Relaxed surfaces of Sr3AlGaP4 (C2)

Miller indices refer to the conventional cell with roughly a = 13.2 Å, b = 10.2 Å, c = 6.6 Å, beta = 91.1°. A slab's termination, or an adsorbate's site, needn't be the most stable one. Unless it was free, the lattice is the bulk crystal's, which may come from another functional.

A (101) slab (8 Al, 8 Ga, 32 P and 24 Sr atoms), relaxed in r2SCAN+rVV10:
72
Lattice="10.17 0 0 0 14.8113 0 0 0 25.756" pbc="T T F"
Sr 6.385 0.665 8.045
P 3.341 0.477 8.079
Sr 3.977 5.75 8.137
P 1.741 7.892 8.054
Sr 8.864 8.09 8.07
P 9.393 0.781 8.229
P 5.849 8.237 8.191
Sr 1.142 13.143 8.166
P 5.89 3.517 8.399
P 9.359 10.943 8.412
Ga 1.374 1.613 8.458
Al 3.685 9.042 8.469
Sr 8.864 3.631 9.162
Sr 6.407 11.045 9.216
Al 3.964 2.477 9.306
P 1.822 3.706 9.325
Ga 1.096 9.874 9.347
P 3.278 11.122 9.355
Ga 6.281 7.769 10.547
Al 8.948 0.357 10.578
P 8.359 6.453 10.738
P 6.902 13.858 10.738
Sr 1.328 6.452 10.843
Sr 3.759 13.868 10.91
P 4.215 6.803 11.192
P 0.859 14.224 11.195
Sr 6.005 4.368 11.278
Sr 9.298 11.755 11.302
P 4.288 1.948 11.604
P 0.788 9.301 11.644
P 8.39 2.261 11.969
P 6.873 9.651 11.996
Sr 1.377 2.248 12.142
Sr 3.712 9.66 12.134
Ga 6.329 0.942 12.235
Al 8.896 8.325 12.227
Al 3.811 6.29 13.529
Ga 1.244 13.673 13.521
Sr 8.797 4.955 13.622
Sr 6.462 12.367 13.614
P 1.788 4.964 13.76
P 3.305 12.355 13.787
P 5.873 5.315 14.112
P 9.373 12.668 14.152
Sr 4.213 2.86 14.454
Sr 0.92 10.248 14.478
P 5.944 0.392 14.561
P 9.3 7.812 14.564
Sr 8.844 0.748 14.846
Sr 6.413 8.164 14.913
P 1.817 0.758 15.018
P 3.274 8.163 15.018
Ga 1.196 6.847 15.209
Al 3.863 14.259 15.178
P 8.363 3.494 16.401
Ga 6.181 4.741 16.409
P 6.907 10.91 16.431
Al 9.049 12.139 16.45
Sr 1.322 3.57 16.54
Sr 3.779 10.985 16.594
P 4.274 3.673 17.344
Al 8.77 5.574 17.287
Ga 6.459 13.003 17.298
P 0.805 11.099 17.357
P 4.308 13.835 17.527
Sr 6.227 1.473 17.59
P 0.764 6.379 17.565
Sr 9.062 8.865 17.619
Sr 3.779 6.525 17.686
P 6.826 6.724 17.702
Sr 1.3 13.951 17.711
P 8.426 14.139 17.677

A (100) slab (4 Al, 4 Ga, 16 P and 12 Sr atoms), relaxed in r2SCAN+rVV10 with the first 14 atoms held:
36
Lattice="6.6301 0 0 0 10.17 0 0 0 28.562" pbc="T T F"
P 5.515 4.269 12.166
P 2.237 5.912 12.197
Sr 5.316 1.317 12.649
P 1.88 1.793 12.73
P 5.191 8.367 12.716
Sr 1.967 8.849 12.69
Sr 3.396 4.055 14.281
Sr 0.081 6.068 14.281
P 4.913 1.793 15.832
P 1.601 8.367 15.846
Sr 1.477 1.317 15.913
Sr 4.825 8.849 15.872
P 1.277 4.269 16.396
P 4.555 5.912 16.365
Sr 3.407 9.189 7.961
P 4.754 6.885 9.23
P 1.54 3.316 9.276
Sr 4.875 3.703 9.328
Sr 1.322 6.325 9.485
P 1.168 9.32 9.721
P 4.481 0.84 9.775
Al 2.158 1.259 10.332
Ga 5.565 8.95 10.373
Ga 1.189 3.828 11.589
Al 4.468 6.344 11.574
Ga 5.653 3.85 16.967
Al 2.279 6.365 16.994
Al 4.56 1.251 18.166
Ga 1.308 8.934 18.255
P 5.592 9.344 18.761
P 2.35 0.863 18.875
Sr 2.129 3.849 19.133
Sr 5.289 6.46 19.194
P 5.357 3.271 19.328
P 1.947 6.855 19.299
Sr 0.091 0.937 20.601

A (001) slab (8 Al, 8 Ga, 32 P and 24 Sr atoms), relaxed in r2SCAN+rVV10 with the first 34 atoms held:
72
Lattice="8.3171 0 0 -4.1187 16.0956 0 0 0 28.6592" pbc="T T F"
Al 1.33 2.614 12.14
P -0.099 7.394 12.148
Al 3.429 10.662 12.14
P 2 15.442 12.148
Sr 4.71 1.97 12.424
Sr -1.507 10.018 12.424
P 2.837 4.458 12.512
P 4.936 12.506 12.512
P -0.818 3.515 12.829
P 1.281 11.563 12.829
Sr 5.643 6.024 12.954
Sr -0.575 14.072 12.954
P 2.119 0.606 13.16
Ga 0.676 5.396 13.219
P 4.218 8.654 13.16
Ga 2.775 13.444 13.219
Sr 7.651 0.728 14.33
Sr 1.434 8.776 14.33
Ga 2.796 0.608 15.441
Ga 4.895 8.656 15.441
P 0.849 6.05 15.499
P 2.948 14.098 15.499
Sr 3.034 4.008 15.705
Sr 5.133 12.056 15.705
P 4.993 1.579 15.83
P -1.225 9.627 15.83
P 5.257 6.328 16.147
P -0.961 14.375 16.147
Sr 7.192 3.887 16.235
Sr 0.974 11.935 16.235
P 1.058 1.862 16.511
Al -0.895 7.321 16.519
P 3.157 9.91 16.511
Al 1.204 15.368 16.519
Sr 7.513 0.66 7.673
P 3.031 14.138 8.644
P 0.92 5.993 8.7
P 5.135 1.608 9.232
Sr 3.103 4.175 9.19
Sr -3.081 12.089 9.25
P -1.124 9.705 9.325
Ga 3.055 0.595 9.38
Ga 5.155 8.71 9.523
Sr 1.089 11.883 9.59
P 1.13 1.854 9.716
P 5.362 6.419 9.735
P -0.857 14.417 9.66
Sr -0.998 4.106 9.778
Al -0.621 7.346 9.766
P 3.25 9.969 9.838
Al 1.409 15.285 9.881
Sr 2.556 7.248 10.85
Sr -3.591 15.216 11.005
Sr 2.678 7.219 17.652
Sr -3.585 15.354 17.805
Al 3.387 10.448 18.791
P 1.909 15.3 18.843
Al 1.308 2.356 18.866
P -0.12 7.387 18.923
Sr -1.694 9.941 18.869
P 2.774 4.405 18.958
P 4.815 12.402 18.977
Sr 4.678 1.841 19.098
Ga 0.608 5.161 19.187
Ga 2.659 13.189 19.228
P -0.879 3.469 19.322
Sr 5.547 5.908 19.409
P 1.174 11.379 19.442
Sr -0.73 14.06 19.46
P 2.178 0.532 19.942
P 4.158 8.576 20.005
Sr 1.539 8.842 21.004

A (201) slab (12 Al, 12 Ga, 48 P and 36 Sr atoms), relaxed in r2SCAN+rVV10 with the first 50 atoms held:
108
Lattice="10.6868 0 0 -1.0086 17.8899 0 0 0 29.3261" pbc="T T F"
Ga 0.802 3.951 11.995
Ga 5.641 12.896 11.995
Sr 4.355 7.705 12.206
Sr 9.194 16.65 12.206
P 0.967 1.515 12.296
Sr 3.951 2.473 12.342
P 5.806 10.46 12.296
Sr 8.79 11.418 12.342
P 9.622 8.396 12.388
P 3.774 17.341 12.388
Sr 8.109 5.674 12.478
Sr 2.262 14.619 12.478
Ga 6.912 0.646 12.689
Ga 1.064 9.591 12.689
P 6.846 3.018 13.019
P 0.998 11.963 13.019
P -0.082 4.898 13.99
P 4.757 13.843 13.99
Al -0.105 7.265 14.288
Al 4.734 16.21 14.288
Sr 9.372 2.209 14.475
Sr 3.525 11.154 14.475
P 2.003 8.429 14.61
P 6.842 17.374 14.61
Sr 2.827 5.369 14.663
P 5.839 6.354 14.716
Sr 7.666 14.314 14.663
P -0.009 15.299 14.716
Sr 2.448 0.173 14.851
Sr 7.287 9.118 14.851
Al 6.018 3.953 15.038
Al 0.171 12.898 15.038
P 4.024 2.676 15.336
P 8.863 11.621 15.336
P 9.347 7.447 16.307
P 3.499 16.392 16.307
Ga 7.325 6.203 16.637
Ga 1.477 15.148 16.637
Sr 6.039 1.012 16.848
Sr 0.192 9.957 16.848
P 7.49 3.768 16.938
P 1.643 12.713 16.938
P 0.619 1.704 17.03
Sr -0.212 4.725 16.984
P 5.458 10.649 17.03
Sr 4.627 13.67 16.984
Sr 3.946 7.926 17.12
Sr 8.785 16.871 17.12
Ga 2.748 2.898 17.331
Ga 7.587 11.843 17.331
Sr 2.32 9.116 7.71
P 2.891 6.284 8.018
P 7.77 15.076 7.965
Sr 1.574 3.421 8.063
Sr 6.532 12.42 8.066
P 5.124 9.708 8.241
P 0.262 0.83 8.273
Ga 4.822 7.421 8.608
Ga 9.404 16.519 8.608
P 4.173 2.628 9.246
P 9.126 11.474 9.241
Al 8.909 13.843 9.679
Sr 7.064 3.071 9.804
Al 4.043 4.882 9.753
Sr 2.656 0.057 9.941
P 6.116 6.204 10.038
Sr 7.552 9.012 9.985
Sr 1.19 12.267 9.999
P 0.202 15.226 10.025
P 10.014 4.137 10.116
P 4.189 13.036 10.062
Sr 5.754 15.826 10.191
Al 10.17 1.701 10.359
Sr 0.819 6.79 10.428
Al 4.328 10.675 10.376
P 2.298 9.43 10.623
P 8.186 0.449 10.67
P 7.666 14.087 11.706
P 2.842 5.195 11.757
P 2.636 5.288 17.599
P 7.516 14.19 17.591
P 6.498 7.145 18.711
P 0.629 16.111 18.656
Sr 5.113 4.454 18.883
Al 1.591 0.557 18.971
Al 6.434 9.538 18.954
P 3.7 1.776 19.216
Sr -0.709 13.561 19.15
Sr 9.424 7.748 19.314
P 1.739 8.59 19.275
P 8.502 10.694 19.26
Sr 3.28 11.359 19.34
P 6.646 17.51 19.301
Sr 9.157 2.284 19.375
Sr 3.48 16.621 19.51
Al 1.734 6.138 19.607
Al 6.602 15.083 19.61
P 4.577 13.916 20.029
P -0.286 5.063 20.122
Ga 3.447 8.177 20.726
Ga 8.533 16.988 20.711
P 0.419 0.748 21.05
P 5.194 9.67 21.092
Sr 1.863 3.253 21.234
P 3.525 5.935 21.323
Sr 6.71 12.343 21.292
P 8.254 14.827 21.348
Sr 6.205 6.998 21.637
